Relaxed structures: Pbam Ru5Si3(010) on Fm-3m MgO(100)

3 cells of Ru5Si3(010) on 7 of MgO(100), with [10-1] along [01-3]; the film is strained by +2.1% and −4.8% in the plane and +1.7% along its normal. The learned potential PET-MAD placed the film on the substrate, for up to three pairs of terminations. DFT then relaxed up to 6 Å on each side of the interface, with the rest of the substrate held and the rest of the film rigid, and the same atoms of each slab alone.

The interface (63 Mg, 63 O, 45 Ru and 27 Si atoms), relaxed in r2SCAN+rVV10:
198
Lattice="2.9591 5.9181 0 -8.8772 2.9591 0 0 0 46.08" pbc="T T F"
O -1.482 1.479 6.825
Mg -5.921 2.959 6.84
Mg -2.962 2.959 6.84
Mg -0.003 2.959 6.84
O -7.4 4.438 6.825
O -4.441 4.438 6.825
O -1.482 4.438 6.825
O 1.477 4.438 6.825
Mg -5.921 5.918 6.84
Mg -2.962 5.918 6.84
Mg -0.003 5.918 6.84
Mg 2.956 5.918 6.84
O -4.441 7.397 6.825
O -1.482 7.397 6.825
Mg -1.482 1.479 8.929
O -5.921 2.958 8.947
O -2.962 2.958 8.947
O -0.003 2.958 8.947
Mg -7.4 4.439 8.929
Mg -4.441 4.439 8.929
Mg -1.482 4.439 8.929
Mg 1.477 4.439 8.929
O -5.921 5.918 8.947
O -2.962 5.918 8.947
O -0.003 5.918 8.947
O 2.956 5.918 8.947
Mg -4.441 7.397 8.929
Mg -1.482 7.397 8.929
O -1.481 1.479 11.041
Mg -5.92 2.959 11.023
Mg -2.961 2.959 11.023
Mg -0.002 2.959 11.023
O -7.399 4.438 11.041
O -4.44 4.438 11.041
O -1.481 4.438 11.041
O 1.478 4.438 11.041
Mg -5.92 5.918 11.023
Mg -2.961 5.918 11.023
Mg -0.002 5.918 11.023
Mg 2.957 5.918 11.023
O -4.44 7.397 11.041
O -1.481 7.397 11.041
O 0 0 13.123
Mg -4.439 1.48 13.123
Mg -1.479 1.48 13.123
O -5.918 2.959 13.123
O -2.959 2.959 13.123
O 0 2.959 13.123
Mg -7.398 4.439 13.123
Mg -4.439 4.439 13.123
Mg -1.479 4.439 13.123
Mg 1.48 4.439 13.123
O -5.918 5.918 13.123
O -2.959 5.918 13.123
O 0 5.918 13.123
Mg -4.439 7.398 13.123
Mg 0 0 15.216
O -4.439 1.48 15.216
O -1.479 1.48 15.216
Mg -5.918 2.959 15.216
Mg -2.959 2.959 15.216
Mg 0 2.959 15.216
O -7.398 4.439 15.216
O -4.439 4.439 15.216
O -1.479 4.439 15.216
O 1.48 4.439 15.216
Mg -5.918 5.918 15.216
Mg -2.959 5.918 15.216
Mg 0 5.918 15.216
O -4.439 7.398 15.216
O 0 0 17.308
Mg -4.439 1.48 17.308
Mg -1.479 1.48 17.308
O -5.918 2.959 17.308
O -2.959 2.959 17.308
O 0 2.959 17.308
Mg -7.398 4.439 17.308
Mg -4.439 4.439 17.308
Mg -1.479 4.439 17.308
Mg 1.48 4.439 17.308
O -5.918 5.918 17.308
O -2.959 5.918 17.308
O 0 5.918 17.308
Mg -4.439 7.398 17.308
O -4.439 1.479 19.412
O -1.491 1.488 19.402
Mg -8.875 2.959 19.399
Mg -5.912 2.956 19.41
Mg -2.959 2.966 19.413
Mg -0.005 2.966 19.405
O -7.391 4.437 19.397
O -4.429 4.433 19.416
O -1.489 4.446 19.416
O 1.476 4.443 19.396
Mg -5.909 5.915 19.407
Mg -2.96 5.912 19.414
Mg -0.005 5.922 19.408
O -4.425 7.391 19.406
O 0.001 0.002 21.449
Mg -1.482 1.494 21.492
O -5.884 2.93 21.534
O -0.014 2.989 21.474
Mg -7.396 4.434 21.475
Mg -4.435 4.42 21.539
Mg -1.474 4.46 21.54
Mg 1.477 4.451 21.475
O -5.896 5.898 21.481
O -0.031 5.948 21.53
Mg -4.431 7.39 21.511
Mg -1.481 7.391 21.495
O -2.975 2.965 21.568
O -2.943 5.91 21.578
Mg -0.015 0.015 23.537
O -1.464 1.51 23.514
O -7.406 4.444 23.488
O 1.492 4.446 23.493
Mg 0.067 2.963 23.582
Mg -5.983 5.94 23.568
O -4.454 7.396 23.558
Mg -6.031 2.993 23.695
Mg -2.866 2.962 23.715
O -4.437 4.364 23.696
O -1.447 4.492 23.729
Mg 0.13 5.897 23.716
Mg -3.05 5.895 23.766
O -1.501 7.35 23.964
Si -1.448 7.304 25.792
Ru -4.478 3.987 25.986
Ru -1.193 4.54 25.992
Si -0.603 2.061 26.15
Si -5.39 6.176 26.23
Ru -5.582 8.528 26.345
Ru -2.353 0.799 26.908
Ru -7.283 5.05 26.95
Si -6.301 2.919 27.115
Ru -3.295 6.447 27.176
Si 0.961 4.485 27.255
Si -2.799 3.953 27.566
Ru -4.309 2.14 28.198
Ru -0.688 3.028 28.305
Ru -5.76 6.97 28.387
Ru -0.147 0.598 28.693
Ru -5.074 4.578 28.676
Ru -1.188 5.529 28.688
Si -2.335 1.113 29.511
Si -7.297 5.05 29.553
Ru -6.703 2.418 29.654
Si -3.312 5.997 29.682
Ru -2.778 3.486 29.914
Ru 1.098 4.462 29.851
Si -4.978 3.776 30.919
Ru -1.474 7.259 30.92
Si -5.862 8.715 30.925
Ru -0.489 2.301 30.963
Si -0.994 4.811 30.966
Ru -5.424 6.25 30.973
Ru -7.065 4.096 32.021
Ru -3.119 5.082 32.021
Ru 0.826 6.069 32.021
Si -2.589 2.507 32.249
Si 1.356 3.494 32.249
Si -3.576 7.439 32.249
Ru -4.778 3.018 33.168
Ru -0.832 4.004 33.168
Ru -5.764 7.95 33.168
Ru -0.339 1.539 33.638
Ru -5.271 5.484 33.638
Ru -1.325 6.471 33.638
Si -7.028 3.987 34.558
Si -3.082 4.973 34.558
Si 0.863 5.96 34.558
Ru -2.625 2.625 34.749
Ru 1.321 3.611 34.749
Ru -3.611 7.557 34.749
Si -0.49 2.318 35.869
Ru -4.931 3.772 35.946
Ru -0.986 4.758 35.946
Si -5.421 6.263 35.869
Si -1.476 7.249 35.869
Ru -5.917 8.704 35.946
Ru -2.3 0.98 36.937
Ru -7.232 4.926 36.937
Ru -3.286 5.912 36.937
Si -6.749 2.487 37.06
Si -2.804 3.473 37.06
Si 1.142 4.459 37.06
Ru -4.587 1.975 38.172
Ru -0.642 2.961 38.172
Ru -5.574 6.906 38.172
Ru -0.139 0.579 38.607
Ru -5.071 4.525 38.607
Ru -1.126 5.511 38.607
Si -2.4 1.566 39.32
Ru -6.833 2.968 39.347
Ru -2.888 3.954 39.347
Ru 1.058 4.941 39.347
Si -7.332 5.512 39.32
Si -3.386 6.498 39.32

The strained slab of Pbam Ru5Si3(010) alone (45 Ru and 27 Si atoms), relaxed in r2SCAN+rVV10:
72
Lattice="2.9591 5.9181 0 -8.8772 2.9591 0 0 0 26.88" pbc="T T F"
Si -0.49 2.241 6.761
Si -5.421 6.187 6.761
Si -1.475 7.173 6.762
Ru -4.825 3.708 6.877
Ru -0.879 4.694 6.877
Ru -5.81 8.64 6.877
Ru -2.289 1.115 7.697
Ru -7.221 5.062 7.697
Ru -3.275 6.047 7.697
Si -6.721 2.734 8.117
Si -2.776 3.719 8.116
Si 1.17 4.705 8.117
Ru -4.542 2.091 9.035
Ru -0.597 3.077 9.036
Ru -5.528 7.023 9.036
Ru -0.17 0.625 9.446
Ru -5.103 4.57 9.446
Ru -1.157 5.556 9.446
Si -2.35 1.165 10.269
Si -7.282 5.111 10.269
Si -3.336 6.097 10.269
Ru -6.727 2.53 10.575
Ru -2.782 3.517 10.575
Ru 1.163 4.503 10.575
Ru -0.477 2.352 11.7
Si -4.913 3.838 11.695
Si -0.968 4.824 11.695
Ru -5.409 6.297 11.7
Ru -1.464 7.283 11.7
Si -5.9 8.769 11.695
Ru -7.05 4.136 12.774
Ru -3.105 5.123 12.774
Ru 0.84 6.109 12.774
Si -2.575 2.548 13.001
Si 1.37 3.534 13.001
Si -3.561 7.48 13.001
Ru -4.763 3.058 13.921
Ru -0.818 4.045 13.921
Ru -5.75 7.99 13.921
Ru -0.325 1.579 14.39
Ru -5.256 5.525 14.39
Ru -1.311 6.511 14.39
Si -7.013 4.028 15.311
Si -3.068 5.014 15.311
Si 0.878 6 15.311
Ru -2.61 2.665 15.502
Ru 1.335 3.652 15.502
Ru -3.597 7.597 15.502
Si -0.475 2.358 16.622
Si -5.407 6.303 16.622
Si -1.462 7.29 16.622
Ru -4.917 3.812 16.699
Ru -0.971 4.799 16.699
Ru -5.903 8.744 16.699
Ru -2.285 1.02 17.689
Ru -7.217 4.966 17.689
Ru -3.272 5.952 17.689
Si -6.735 2.527 17.812
Si -2.789 3.514 17.812
Si 1.156 4.5 17.812
Ru -4.573 2.015 18.925
Ru -0.628 3.001 18.925
Ru -5.559 6.947 18.925
Ru -0.125 0.62 19.359
Ru -5.057 4.565 19.359
Ru -1.111 5.552 19.359
Si -2.385 1.607 20.073
Ru -6.819 3.009 20.1
Ru -2.873 3.995 20.1
Ru 1.072 4.981 20.1
Si -7.317 5.552 20.073
Si -3.372 6.539 20.073

The interface (63 Mg, 63 O, 45 Ru and 27 Si atoms), relaxed in r2SCAN+rVV10:
198
Lattice="2.9591 5.9181 0 -8.8772 2.9591 0 0 0 46.08" pbc="T T F"
O -1.482 1.479 6.72
Mg -5.921 2.959 6.737
Mg -2.962 2.959 6.737
Mg -0.003 2.959 6.737
O -7.4 4.438 6.72
O -4.441 4.438 6.72
O -1.482 4.438 6.72
O 1.477 4.438 6.72
Mg -5.921 5.918 6.737
Mg -2.962 5.918 6.737
Mg -0.003 5.918 6.737
Mg 2.956 5.918 6.737
O -4.441 7.397 6.72
O -1.482 7.397 6.72
Mg -1.482 1.479 8.825
O -5.921 2.958 8.843
O -2.962 2.958 8.843
O -0.003 2.958 8.843
Mg -7.4 4.439 8.825
Mg -4.441 4.439 8.825
Mg -1.482 4.439 8.825
Mg 1.477 4.439 8.825
O -5.921 5.918 8.843
O -2.962 5.918 8.843
O -0.003 5.918 8.843
O 2.956 5.918 8.843
Mg -4.441 7.397 8.825
Mg -1.482 7.397 8.825
O -1.481 1.479 10.937
Mg -5.92 2.959 10.919
Mg -2.961 2.959 10.919
Mg -0.002 2.959 10.919
O -7.399 4.438 10.937
O -4.44 4.438 10.937
O -1.481 4.438 10.937
O 1.478 4.438 10.937
Mg -5.92 5.918 10.919
Mg -2.961 5.918 10.919
Mg -0.002 5.918 10.919
Mg 2.957 5.918 10.919
O -4.44 7.397 10.937
O -1.481 7.397 10.937
O 0 0 13.019
Mg -4.439 1.48 13.019
Mg -1.479 1.48 13.019
O -5.918 2.959 13.019
O -2.959 2.959 13.019
O 0 2.959 13.019
Mg -7.398 4.439 13.019
Mg -4.439 4.439 13.019
Mg -1.479 4.439 13.019
Mg 1.48 4.439 13.019
O -5.918 5.918 13.019
O -2.959 5.918 13.019
O 0 5.918 13.019
Mg -4.439 7.398 13.019
Mg 0 0 15.112
O -4.439 1.48 15.112
O -1.479 1.48 15.112
Mg -5.918 2.959 15.112
Mg -2.959 2.959 15.112
Mg 0 2.959 15.112
O -7.398 4.439 15.112
O -4.439 4.439 15.112
O -1.479 4.439 15.112
O 1.48 4.439 15.112
Mg -5.918 5.918 15.112
Mg -2.959 5.918 15.112
Mg 0 5.918 15.112
O -4.439 7.398 15.112
O 0 0 17.204
Mg -4.439 1.48 17.204
Mg -1.479 1.48 17.204
O -5.918 2.959 17.204
O -2.959 2.959 17.204
O 0 2.959 17.204
Mg -7.398 4.439 17.204
Mg -4.439 4.439 17.204
Mg -1.479 4.439 17.204
Mg 1.48 4.439 17.204
O -5.918 5.918 17.204
O -2.959 5.918 17.204
O 0 5.918 17.204
Mg -4.439 7.398 17.204
O -4.44 1.484 19.304
O -1.477 1.48 19.296
Mg -5.913 2.956 19.309
Mg -2.959 2.964 19.306
Mg 0.004 2.958 19.299
O -7.385 4.431 19.303
O -4.435 4.439 19.315
O -1.484 4.447 19.302
O 1.485 4.439 19.296
Mg -5.91 5.915 19.307
Mg -2.96 5.923 19.309
Mg 0.002 5.923 19.299
O -4.429 7.395 19.305
Mg -5.91 8.873 19.302
Mg -4.43 1.492 21.404
Mg -1.473 1.481 21.386
O -2.969 2.968 21.408
O 0.006 2.959 21.361
Mg -7.387 4.425 21.4
Mg -4.438 4.44 21.435
Mg 1.493 4.432 21.385
Mg -1.471 4.457 21.391
O -5.894 5.913 21.407
O -2.953 5.949 21.45
O -0.006 5.941 21.387
Mg -4.434 7.389 21.418
O -5.896 8.856 21.392
O -5.907 2.929 21.453
O -1.482 1.486 23.43
Mg 0.018 2.947 23.442
O -7.401 4.418 23.443
O 1.494 4.428 23.426
O -1.452 4.476 23.438
Mg -0.035 0.011 23.511
Mg -2.857 3.018 23.512
O -4.431 4.44 23.534
Mg -5.972 5.896 23.546
Mg 0.067 5.886 23.492
Mg -5.951 3.002 23.61
Mg -2.954 5.885 23.59
O -4.41 1.512 23.678
O -4.439 7.356 23.697
Ru -4.03 1.785 25.742
Ru -4.982 7.202 26.045
Si -4.517 4.673 26.228
Ru -0.125 3.052 26.267
Si -8.345 3.665 26.25
Si -0.692 5.425 26.279
Ru -5.889 2.697 26.914
Ru -2.476 3.541 26.884
Ru 1.658 4.627 26.924
Ru -1.81 1.074 27.326
Ru -6.672 5.066 27.33
Ru -2.803 6.068 27.373
Si -3.928 1.58 28.419
Si -4.922 6.513 28.433
Si 0.025 2.505 28.521
Ru -8.309 2.977 28.515
Ru -4.404 4.045 28.644
Ru -0.513 4.901 28.569
Ru -2.131 2.842 29.584
Ru 1.839 3.876 29.572
Si -6.572 4.373 29.637
Si 1.356 6.308 29.606
Ru -3.074 7.826 29.588
Si -2.581 5.381 29.662
Ru 0.196 1.66 30.747
Ru -0.767 6.606 30.74
Ru -4.733 5.66 30.768
Si -4.186 3.04 31.039
Si -0.244 4.022 31.041
Si -5.174 7.996 31.028
Ru -6.385 3.583 31.879
Ru -2.44 4.569 31.879
Ru 1.506 5.556 31.879
Ru -1.947 2.104 32.349
Ru -6.878 6.049 32.349
Ru -2.933 7.036 32.349
Si 0.242 1.593 33.27
Si -4.69 5.539 33.27
Si -0.744 6.525 33.27
Ru -4.233 3.182 33.497
Ru -0.287 4.168 33.497
Ru -5.219 8.114 33.497
Si -2.096 2.867 34.576
Si 1.849 3.854 34.576
Ru -6.538 4.336 34.587
Ru -2.593 5.322 34.587
Ru 1.353 6.309 34.587
Si -3.082 7.799 34.576
Ru -3.909 1.567 35.681
Ru 0.037 2.554 35.681
Ru -4.895 6.499 35.681
Si -8.409 3.172 36.006
Si -4.464 4.158 36.006
Si -0.518 5.145 36.006
Ru -6.214 2.608 36.823
Ru -2.268 3.594 36.823
Ru 1.677 4.58 36.823
Ru -1.731 1.124 37.238
Ru -6.663 5.07 37.238
Ru -2.718 6.056 37.238
Si -3.903 1.765 38.14
Si 0.042 2.751 38.14
Si -4.89 6.696 38.14
Ru -8.344 3.116 38.55
Ru -4.398 4.103 38.55
Ru -0.453 5.089 38.55
Ru -1.989 2.73 39.411
Ru -6.921 6.676 39.411
Ru -2.975 7.662 39.411
Si -6.539 4.238 39.493
Si -2.594 5.224 39.493
Si 1.352 6.211 39.493

The strained slab of Pbam Ru5Si3(010) alone (45 Ru and 27 Si atoms), relaxed in r2SCAN+rVV10:
72
Lattice="2.9591 5.9181 0 -8.8772 2.9591 0 0 0 26.88" pbc="T T F"
Ru -3.897 2.087 6.759
Ru 0.048 3.073 6.759
Si -8.337 3.605 6.788
Si -4.392 4.592 6.788
Si -0.447 5.578 6.788
Ru -4.884 7.019 6.759
Ru -6.09 2.722 7.599
Ru -2.145 3.708 7.599
Ru 1.8 4.694 7.599
Ru -1.649 1.155 7.94
Ru -6.581 5.101 7.94
Ru -2.636 6.087 7.94
Si -3.799 1.575 9.065
Si 0.147 2.562 9.065
Si -4.785 6.507 9.065
Ru -8.228 3.02 9.186
Ru -4.282 4.006 9.187
Ru -0.337 4.993 9.186
Ru -1.984 2.901 10.188
Si -6.42 4.399 10.238
Si -2.474 5.386 10.238
Si 1.472 6.372 10.238
Ru -6.915 6.847 10.188
Ru -2.97 7.833 10.189
Ru 0.329 1.712 11.353
Ru -4.603 5.657 11.353
Ru -0.658 6.643 11.353
Si -4.069 3.073 11.637
Si -0.123 4.059 11.636
Si -5.055 8.004 11.636
Ru -6.265 3.607 12.482
Ru -2.32 4.594 12.482
Ru 1.626 5.58 12.482
Ru -1.827 2.128 12.952
Ru -6.758 6.074 12.952
Ru -2.813 7.06 12.952
Si 0.362 1.618 13.873
Si -4.57 5.563 13.873
Si -0.624 6.549 13.873
Ru -4.113 3.206 14.1
Ru -0.167 4.193 14.1
Ru -5.099 8.138 14.1
Si -1.976 2.892 15.179
Ru -6.418 4.36 15.19
Ru -2.473 5.347 15.19
Ru 1.473 6.333 15.19
Si -6.908 6.837 15.179
Si -2.962 7.823 15.179
Ru -3.789 1.592 16.284
Ru 0.157 2.578 16.284
Ru -4.775 6.524 16.284
Si -8.289 3.196 16.609
Si -4.344 4.183 16.609
Si -0.398 5.169 16.609
Ru -6.094 2.632 17.426
Ru -2.148 3.619 17.426
Ru 1.797 4.605 17.426
Ru -1.611 1.149 17.841
Ru -6.543 5.094 17.841
Ru -2.598 6.08 17.841
Si -3.784 1.789 18.743
Si 0.162 2.776 18.743
Si -4.77 6.721 18.743
Ru -8.224 3.141 19.153
Ru -4.278 4.127 19.153
Ru -0.333 5.114 19.153
Ru -1.869 2.755 20.014
Ru -6.801 6.7 20.014
Ru -2.855 7.686 20.014
Si -6.419 4.263 20.097
Si -2.474 5.249 20.097
Si 1.472 6.235 20.097

The interface (63 Mg, 63 O, 45 Ru and 27 Si atoms), relaxed in r2SCAN+rVV10:
198
Lattice="2.9591 5.9181 0 -8.8772 2.9591 0 0 0 46.08" pbc="T T F"
O -1.482 1.479 6.746
O -7.4 4.438 6.746
O -4.441 4.438 6.746
O -1.482 4.438 6.746
O 1.477 4.438 6.746
O -4.441 7.397 6.746
O -1.482 7.397 6.746
Mg -5.921 2.959 6.762
Mg -2.962 2.959 6.762
Mg -0.003 2.959 6.762
Mg -5.921 5.918 6.762
Mg -2.962 5.918 6.762
Mg -0.003 5.918 6.762
Mg 2.956 5.918 6.762
Mg -1.482 1.479 8.85
O -5.921 2.958 8.869
O -2.962 2.958 8.869
O -0.003 2.958 8.869
Mg -7.4 4.439 8.85
Mg -4.441 4.439 8.85
Mg -1.482 4.439 8.85
Mg 1.477 4.439 8.85
O -5.921 5.918 8.869
O -2.962 5.918 8.869
O -0.003 5.918 8.869
O 2.956 5.918 8.869
Mg -4.441 7.397 8.85
Mg -1.482 7.397 8.85
Mg -5.92 2.959 10.945
Mg -2.961 2.959 10.945
Mg -0.002 2.959 10.945
Mg -5.92 5.918 10.945
Mg -2.961 5.918 10.945
Mg -0.002 5.918 10.945
Mg 2.957 5.918 10.945
O -1.481 1.479 10.962
O -7.399 4.438 10.962
O -4.44 4.438 10.962
O -1.481 4.438 10.962
O 1.478 4.438 10.962
O -4.44 7.397 10.962
O -1.481 7.397 10.962
O 0 0 13.045
Mg -4.439 1.48 13.045
Mg -1.479 1.48 13.045
O -5.918 2.959 13.045
O -2.959 2.959 13.045
O 0 2.959 13.045
Mg -7.398 4.439 13.045
Mg -4.439 4.439 13.045
Mg -1.479 4.439 13.045
Mg 1.48 4.439 13.045
O -5.918 5.918 13.045
O -2.959 5.918 13.045
O 0 5.918 13.045
Mg -4.439 7.398 13.045
Mg 0 0 15.137
O -4.439 1.48 15.137
O -1.479 1.48 15.137
Mg -5.918 2.959 15.137
Mg -2.959 2.959 15.137
Mg 0 2.959 15.137
O -7.398 4.439 15.137
O -4.439 4.439 15.137
O -1.479 4.439 15.137
O 1.48 4.439 15.137
Mg -5.918 5.918 15.137
Mg -2.959 5.918 15.137
Mg 0 5.918 15.137
O -4.439 7.398 15.137
O 0 0 17.23
Mg -4.439 1.48 17.23
Mg -1.479 1.48 17.23
O -5.918 2.959 17.23
O -2.959 2.959 17.23
O 0 2.959 17.23
Mg -7.398 4.439 17.23
Mg -4.439 4.439 17.23
Mg -1.479 4.439 17.23
Mg 1.48 4.439 17.23
O -5.918 5.918 17.23
O -2.959 5.918 17.23
O 0 5.918 17.23
Mg -4.439 7.398 17.23
Mg -0.002 0.002 19.33
O -1.478 1.478 19.33
Mg -5.918 2.959 19.323
Mg -2.955 2.956 19.329
Mg 0.001 2.965 19.335
O -7.409 4.447 19.328
O -4.434 4.436 19.318
O -1.471 4.431 19.336
O 1.472 4.445 19.337
Mg -5.924 5.926 19.328
Mg -2.953 5.914 19.326
Mg -0.001 5.909 19.333
O -4.443 7.402 19.32
O -1.467 7.39 19.325
Mg -1.483 1.47 21.399
O -2.925 2.926 21.446
O -5.918 2.961 21.377
Mg -4.441 4.438 21.395
Mg -7.398 4.454 21.425
O -2.942 5.896 21.396
O -5.935 5.95 21.401
Mg -4.435 7.407 21.405
Mg -1.474 7.379 21.423
O -0.029 0.03 21.459
O -0.021 2.962 21.492
Mg -1.479 4.423 21.459
Mg 1.481 4.458 21.464
O 0.021 5.906 21.488
O -4.448 4.448 23.403
O -4.421 7.404 23.434
O -1.48 7.37 23.447
Mg -5.9 2.963 23.48
O -7.392 4.475 23.456
Mg -5.857 5.912 23.512
Mg -3.009 5.925 23.499
Mg -8.749 2.951 23.611
Mg -3.085 2.976 23.567
Mg 0.067 2.978 23.641
O -1.499 4.362 23.624
O 1.497 4.501 23.643
Mg -0.1 5.888 23.704
O -1.475 1.448 23.936
Si -1.55 1.397 25.757
Ru 1.894 4.57 25.904
Ru -1.981 3.941 25.959
Si -6.628 5.148 26.123
Si -2.456 6.35 26.204
Ru -6.004 2.82 26.308
Si -3.73 2.509 26.839
Si 0.066 3.453 26.991
Ru 0.442 0.961 27.118
Ru -0.243 6.042 27.081
Si -4.903 7.392 27.071
Ru -4.364 4.993 27.158
Ru -1.731 2.242 28.228
Ru -6.692 6.147 28.292
Si -2.19 4.71 28.352
Ru -2.689 7.056 28.414
Si -6.232 3.796 28.534
Si 1.685 5.757 28.541
Ru -4.005 3.26 29.279
Ru -0.063 4.243 29.331
Ru -4.994 8.164 29.361
Ru 0.419 1.759 29.809
Ru -4.542 5.694 29.817
Ru -0.5 6.729 29.805
Si -1.74 2.263 30.762
Si -6.689 6.152 30.824
Ru -2.225 4.625 30.921
Si -2.714 7.144 30.874
Ru -6.162 3.589 30.969
Ru 1.733 5.568 30.986
Ru -3.858 2.456 32.053
Ru 0.087 3.442 32.053
Si -8.298 3.937 32.053
Si -4.352 4.923 32.053
Si -0.407 5.91 32.053
Ru -4.845 7.388 32.053
Ru -1.556 1.288 33.157
Ru -6.488 5.233 33.157
Ru -2.542 6.219 33.157
Si -5.958 2.658 33.385
Si -2.012 3.645 33.385
Si 1.933 4.631 33.385
Ru -8.146 3.169 34.304
Ru -4.2 4.155 34.304
Ru -0.255 5.142 34.304
Ru -3.716 1.697 34.77
Ru 0.229 2.683 34.77
Ru -4.703 6.629 34.77
Si -1.529 1.155 35.649
Si -6.461 5.101 35.649
Si -2.515 6.087 35.649
Ru -5.995 2.743 35.979
Ru -2.05 3.729 35.979
Ru 1.896 4.716 35.979
Si -3.859 2.493 36.992
Si 0.086 3.48 36.992
Ru -8.331 3.963 36.968
Ru -4.386 4.949 36.968
Ru -0.44 5.935 36.968
Si -4.846 7.425 36.992
Ru -1.723 2.058 38.266
Si -6.196 3.627 38.334
Si -2.251 4.613 38.334
Si 1.694 5.6 38.334
Ru -6.655 6.003 38.266
Ru -2.71 6.989 38.266
Ru -4.034 3.171 39.24
Ru -0.088 4.157 39.24
Ru -5.02 8.103 39.24
Ru 0.45 1.656 39.449
Ru -4.482 5.601 39.449
Ru -0.536 6.588 39.449

The strained slab of Pbam Ru5Si3(010) alone (45 Ru and 27 Si atoms), relaxed in r2SCAN+rVV10:
72
Lattice="2.9591 5.9181 0 -8.8772 2.9591 0 0 0 26.88" pbc="T T F"
Si -1.585 1.367 6.713
Si -6.517 5.312 6.713
Si -2.571 6.299 6.713
Ru -5.988 2.859 6.804
Ru -2.043 3.846 6.805
Ru 1.903 4.832 6.805
Si -3.849 2.487 7.745
Si 0.096 3.473 7.745
Si -4.835 7.418 7.745
Ru -8.293 4.001 7.828
Ru -4.348 4.988 7.828
Ru -0.402 5.974 7.828
Ru -1.719 2.163 8.99
Ru -6.651 6.109 8.99
Ru -2.705 7.095 8.99
Si -6.177 3.73 9.128
Si -2.231 4.717 9.128
Si 1.714 5.703 9.128
Ru -4.001 3.272 10.041
Ru -0.056 4.258 10.041
Ru -4.988 8.204 10.042
Ru 0.443 1.791 10.501
Ru -4.488 5.736 10.501
Ru -0.543 6.723 10.501
Si -1.729 2.249 11.511
Si -6.661 6.194 11.511
Si -2.715 7.18 11.511
Ru -6.152 3.635 11.652
Ru -2.207 4.621 11.652
Ru 1.739 5.607 11.652
Ru -3.847 2.484 12.745
Ru 0.098 3.47 12.745
Si -8.287 3.965 12.745
Si -4.341 4.951 12.745
Si -0.396 5.937 12.745
Ru -4.833 7.415 12.745
Ru -1.544 1.315 13.849
Ru -6.476 5.261 13.849
Ru -2.531 6.247 13.849
Si -5.946 2.686 14.077
Si -2.001 3.672 14.077
Si 1.944 4.659 14.077
Ru -8.134 3.197 14.996
Ru -4.189 4.183 14.996
Ru -0.244 5.169 14.996
Ru -3.705 1.725 15.463
Ru 0.24 2.711 15.463
Ru -4.691 6.657 15.463
Si -1.518 1.183 16.341
Si -6.449 5.128 16.341
Si -2.504 6.115 16.341
Ru -5.984 2.771 16.671
Ru -2.038 3.757 16.671
Ru 1.907 4.743 16.671
Si -3.848 2.521 17.685
Si 0.097 3.507 17.685
Ru -8.32 3.99 17.66
Ru -4.374 4.977 17.66
Ru -0.429 5.963 17.66
Si -4.834 7.453 17.685
Ru -1.712 2.085 18.958
Si -6.185 3.655 19.026
Si -2.24 4.641 19.026
Si 1.706 5.627 19.026
Ru -6.644 6.031 18.958
Ru -2.698 7.017 18.958
Ru -4.023 3.199 19.933
Ru -0.077 4.185 19.933
Ru -5.009 8.13 19.933
Ru 0.461 1.684 20.142
Ru -4.47 5.629 20.142
Ru -0.525 6.615 20.142
